Relaxed surfaces of WFe4SiB2 (I4/mcm)

Miller indices refer to the conventional cell with roughly a = 5.7 Å, c = 10.2 Å. A slab's termination, or an adsorbate's site, needn't be the most stable one. Unless it was free, the lattice is the bulk crystal's, which may come from another functional.

A (001) slab (8 B, 16 Fe, 4 Si and 4 W atoms), relaxed in r2SCAN:
32
Lattice="5.7794 0 0 0 5.7794 0 0 0 25.0159" pbc="T T F"
Si 2.89 2.89 7.353
Fe 3.829 0.997 8.523
Fe 0.997 1.95 8.523
Fe 4.783 3.829 8.523
Fe 1.95 4.783 8.523
W 0 0 9.927
B 2.191 0.68 9.876
B 5.099 2.191 9.876
B 0.68 3.588 9.876
B 3.588 5.1 9.876
W 2.89 2.89 9.961
Fe 3.832 0.936 11.364
Fe 0.937 1.947 11.364
Fe 4.843 3.832 11.364
Fe 1.947 4.843 11.364
Si 0 0 12.506
Si 2.89 2.89 12.509
Fe 1.953 0.943 13.652
Fe 4.837 1.953 13.652
Fe 0.943 3.826 13.652
Fe 3.826 4.837 13.652
W 0 0 15.055
B 3.57 0.699 15.14
B 0.699 2.21 15.14
W 2.89 2.89 15.089
B 5.081 3.569 15.14
B 2.21 5.081 15.14
Fe 1.893 0.94 16.493
Fe 4.84 1.893 16.493
Fe 0.939 3.886 16.493
Fe 3.887 4.84 16.493
Si 0 0 17.663

A (001) slab (8 B, 16 Fe, 4 Si and 4 W atoms), relaxed in r2SCAN with the first 16 atoms held:
32
Lattice="5.7794 0 0 0 5.7794 0 0 0 23.8664" pbc="T T F"
W 0 0 9.939
B 2.192 0.698 9.939
B 5.082 2.192 9.939
W 2.89 2.89 9.939
B 0.698 3.587 9.939
B 3.587 5.082 9.939
Fe 3.828 0.939 11.358
Fe 0.939 1.951 11.358
Fe 4.841 3.828 11.358
Fe 1.951 4.841 11.358
Si 0 0 12.508
Si 2.89 2.89 12.508
Fe 1.951 0.939 13.657
Fe 4.841 1.951 13.657
Fe 0.939 3.828 13.657
Fe 3.828 4.841 13.657
Si 0 0 7.375
Si 2.89 2.89 7.375
Fe 3.855 0.965 8.5
Fe 0.965 1.925 8.5
Fe 4.814 3.855 8.5
Fe 1.925 4.814 8.5
W 0 0 15.092
W 2.89 2.89 15.092
B 3.575 0.686 15.152
B 0.686 2.204 15.152
B 5.094 3.576 15.152
B 2.204 5.094 15.152
Fe 1.907 0.983 16.48
Fe 4.796 1.907 16.479
Fe 0.983 3.873 16.479
Fe 3.872 4.797 16.48

A (102) slab (24 B, 48 Fe, 12 Si and 12 W atoms, net moment 1.2 μB), relaxed in r2SCAN:
96
Lattice="5.7794 0 0 0 15.4661 0 0 0 25.2668" pbc="T T F"
Fe 1.032 0.463 7.514
B 0.738 2.591 7.5
Fe 4.748 8.196 7.514
B 5.041 10.324 7.5
Fe 1.71 4.449 7.708
Fe 4.069 12.182 7.708
Si 5.684 5.994 7.778
Si 0.096 13.727 7.778
W 2.927 2.171 7.862
W 2.853 9.904 7.862
B 5.135 1.625 8.065
Fe 1.872 7.502 8.062
B 0.644 9.358 8.065
Fe 3.908 15.235 8.062
Fe 4.998 3.726 8.337
Fe 0.781 11.459 8.337
B 2.27 0.525 9.265
Fe 3.782 6.118 9.271
B 3.509 8.258 9.265
Fe 1.998 13.851 9.271
Fe 1.063 2.381 9.602
Fe 4.717 10.114 9.602
W 0.021 0.009 9.742
Si 2.981 3.878 9.723
W 5.758 7.743 9.742
Si 2.798 11.611 9.723
Fe 0.969 5.352 9.962
Fe 4.81 13.085 9.962
Fe 3.842 1.65 10.198
B 2.168 7.224 10.234
Fe 1.937 9.383 10.198
B 3.611 14.957 10.234
Fe 4.878 3.932 11.239
B 5.086 6.107 11.196
Fe 0.902 11.665 11.239
B 0.693 13.84 11.196
Fe 1.964 0.248 11.437
Fe 3.816 7.981 11.437
Si 0.003 1.706 11.686
W 2.911 5.568 11.666
Si 5.776 9.439 11.686
W 2.869 13.301 11.666
Fe 1.983 3.172 11.917
Fe 3.796 10.905 11.917
B 0.726 5.056 12.134
Fe 0.943 7.217 12.097
B 5.053 12.789 12.134
Fe 4.836 14.95 12.097
B 3.616 3.932 13.133
B 2.163 11.665 13.133
Fe 3.833 1.77 13.17
Fe 1.946 9.503 13.17
Fe 4.873 5.815 13.35
Fe 0.906 13.548 13.35
W 0.021 3.42 13.601
Si 2.893 7.281 13.581
W 5.758 11.153 13.601
Si 2.887 15.014 13.581
Fe 0.926 1.006 13.83
Fe 4.854 8.739 13.83
Fe 1.988 5.055 14.027
Fe 3.791 12.788 14.027
B 2.197 2.881 14.071
B 3.583 10.614 14.071
B 5.058 1.763 15.033
B 0.721 9.496 15.033
Fe 0.952 7.337 15.069
Fe 4.827 15.07 15.069
Fe 3.859 3.635 15.304
Fe 1.92 11.368 15.304
W 2.869 1.245 15.525
Si 0.092 5.109 15.544
W 2.911 8.978 15.525
Si 5.688 12.842 15.544
Fe 3.953 6.606 15.664
Fe 1.827 14.339 15.664
B 0.619 0.729 16.002
Fe 0.892 2.869 15.996
B 5.16 8.462 16.002
Fe 4.887 10.602 15.996
Fe 2.109 5.261 16.93
Fe 3.671 12.994 16.93
Fe 4.761 1.485 17.205
B 2.245 7.363 17.202
Fe 1.018 9.218 17.205
B 3.534 15.096 17.202
W 0.037 6.816 17.405
W 5.742 14.549 17.405
Si 2.794 2.993 17.489
Si 2.985 10.726 17.489
Fe 4.6 4.538 17.559
Fe 1.179 12.271 17.559
Fe 1.858 0.791 17.753
B 3.628 6.396 17.767
Fe 3.921 8.524 17.753
B 2.152 14.129 17.767

A (110) slab (24 B, 48 Fe, 12 Si and 12 W atoms), relaxed in r2SCAN with the first 32 atoms held:
96
Lattice="8.1733 0 0 0 10.2759 0 0 0 26.659" pbc="T T F"
Fe 2.043 1.42 11.457
Fe 6.13 3.718 11.457
Fe 6.13 6.557 11.457
Fe 2.043 8.856 11.457
W 0 0 12.172
W 4.087 0 12.172
Si 0 2.569 12.172
Si 4.087 2.569 12.172
W 0 5.138 12.172
W 4.087 5.138 12.172
Si 0 7.707 12.172
Si 4.087 7.707 12.172
Fe 6.13 1.42 12.888
Fe 2.043 3.718 12.888
Fe 2.043 6.557 12.888
Fe 6.13 8.856 12.888
B 2.043 0 13.229
B 6.13 5.138 13.229
B 5.143 0 14.216
B 7.117 0 14.216
Fe 0.716 1.42 14.216
Fe 3.371 1.42 14.216
Fe 4.802 3.718 14.216
Fe 7.457 3.718 14.216
B 1.057 5.138 14.216
B 3.03 5.138 14.216
Fe 4.802 6.557 14.216
Fe 7.457 6.557 14.216
Fe 0.716 8.856 14.216
Fe 3.371 8.856 14.216
B 2.043 0 15.202
B 6.13 5.138 15.202
Fe 6.13 1.394 7.558
Fe 2.043 3.744 7.558
Fe 2.043 6.532 7.558
Fe 6.13 8.882 7.558
Si 0 2.569 7.93
Si 4.087 2.569 7.93
Si 0 7.707 7.93
Si 4.087 7.707 7.93
W 0.06 0 8.094
W 4.026 0 8.094
W 4.147 5.138 8.094
W 8.113 5.138 8.094
Fe 2.043 1.482 8.909
Fe 6.13 3.656 8.909
Fe 6.13 6.62 8.909
Fe 2.043 8.794 8.909
B 6.13 0 9.135
B 2.043 5.138 9.135
B 1.04 0 10.104
B 3.047 0 10.104
Fe 4.777 1.417 10.104
Fe 7.483 1.417 10.104
Fe 0.69 3.721 10.104
Fe 3.397 3.721 10.104
B 5.126 5.138 10.104
B 7.134 5.138 10.104
Fe 0.69 6.555 10.104
Fe 3.397 6.555 10.104
Fe 4.777 8.859 10.104
Fe 7.483 8.859 10.104
B 6.13 0 11.112
B 2.043 5.138 11.112
Fe 6.13 1.419 15.515
Fe 2.043 3.719 15.515
Fe 2.043 6.557 15.515
Fe 6.13 8.857 15.515
W 0.013 0 16.259
W 4.073 0 16.259
Si 0 2.569 16.307
Si 4.087 2.569 16.307
W 4.1 5.138 16.259
W 8.16 5.138 16.259
Si 0 7.707 16.307
Si 4.087 7.707 16.307
Fe 2.043 1.458 16.95
Fe 6.13 3.679 16.95
Fe 6.13 6.596 16.95
Fe 2.043 8.817 16.95
B 6.13 0 17.224
B 2.043 5.138 17.224
B 1.167 0 18.278
B 2.919 0 18.278
Fe 4.729 1.305 18.336
Fe 7.531 1.305 18.336
Fe 0.642 3.833 18.336
Fe 3.445 3.833 18.336
B 5.254 5.138 18.278
B 7.006 5.138 18.278
Fe 0.642 6.443 18.336
Fe 3.445 6.443 18.336
Fe 4.729 8.97 18.336
Fe 7.531 8.97 18.336
B 6.13 0 19.03
B 2.043 5.138 19.03

A (101) slab (24 B, 48 Fe, 12 Si and 12 W atoms, net moment 0.2 μB), relaxed in r2SCAN:
96
Lattice="5.7794 0 0 0 11.7896 0 0 0 29.8521" pbc="T T F"
Si 0.09 9.517 7.426
Fe 1.294 2.136 7.844
Fe 4.136 7.949 7.765
B 2.277 0.343 8.212
B 5.083 6.139 8.163
W 0.047 0 8.526
W 2.884 5.845 8.632
Fe 0.827 7.512 8.577
Fe 3.775 1.65 8.785
Fe 4.745 4.112 8.85
Fe 1.913 10.083 8.839
B 0.671 5.417 9.027
B 3.589 11.435 9.183
Fe 1.946 3.668 9.622
Fe 4.804 9.592 9.611
Si 2.833 8.107 9.832
Si 5.777 2.2 9.905
Fe 4.737 6.649 10.21
Fe 1.849 0.711 10.258
B 3.56 4.816 10.528
B 0.663 10.711 10.499
Fe 4.832 0.257 10.98
Fe 1.958 6.167 11.008
W 0.001 4.475 11.133
W 2.884 10.348 11.159
Fe 3.821 2.784 11.278
Fe 0.915 8.667 11.265
B 5.076 10.031 11.744
B 2.183 4.134 11.756
Fe 3.811 8.166 12.147
Fe 0.929 2.283 12.165
Si 2.903 0.818 12.42
Si 0.007 6.715 12.405
Fe 3.82 5.262 12.666
Fe 0.923 11.15 12.652
B 5.072 3.412 13.051
B 2.179 9.289 13.061
Fe 0.928 4.758 13.539
Fe 3.814 10.645 13.547
W 2.882 3.067 13.668
W 5.767 8.958 13.66
Fe 4.839 1.368 13.787
Fe 1.936 7.253 13.793
B 0.694 2.724 14.282
B 3.579 8.607 14.278
Fe 1.943 0.865 14.675
Fe 4.825 6.763 14.67
Si 2.88 5.299 14.933
Si 5.77 11.197 14.92
Fe 4.833 3.842 15.178
Fe 1.936 9.733 15.182
B 3.584 1.983 15.57
B 0.689 7.889 15.574
Fe 1.949 3.339 16.065
Fe 4.826 9.243 16.059
W 5.771 1.64 16.184
W 2.877 7.538 16.192
Fe 0.924 5.851 16.305
Fe 3.817 11.738 16.313
B 2.182 1.295 16.801
B 5.068 7.207 16.791
Fe 3.812 5.346 17.2
Fe 0.931 11.234 17.186
Si 0.013 3.888 17.432
Si 2.897 9.781 17.447
Fe 3.819 2.424 17.687
Fe 0.921 8.33 17.705
B 5.073 0.573 18.096
B 2.186 6.465 18.108
Fe 0.932 1.923 18.574
Fe 3.805 7.83 18.587
W 2.891 0.232 18.719
W 5.773 6.148 18.693
Fe 4.848 10.33 18.844
Fe 1.942 4.45 18.872
B 0.671 11.681 19.324
B 3.552 5.785 19.353
Fe 4.739 3.996 19.594
Fe 1.847 9.847 19.642
Si 2.887 2.507 19.947
Si 5.723 8.389 20.02
Fe 4.835 1.038 20.23
Fe 1.915 6.905 20.241
B 0.699 5.061 20.669
B 3.56 11.08 20.825
Fe 1.855 0.595 21.002
Fe 4.803 6.414 21.013
Fe 0.886 3.057 21.067
W 5.774 10.652 21.22
W 2.937 4.707 21.326
Fe 3.717 8.984 21.275
B 5.167 4.364 21.641
B 2.193 10.358 21.689
Fe 4.183 2.571 22.008
Fe 1.246 8.547 22.087
Si 2.98 6.98 22.426
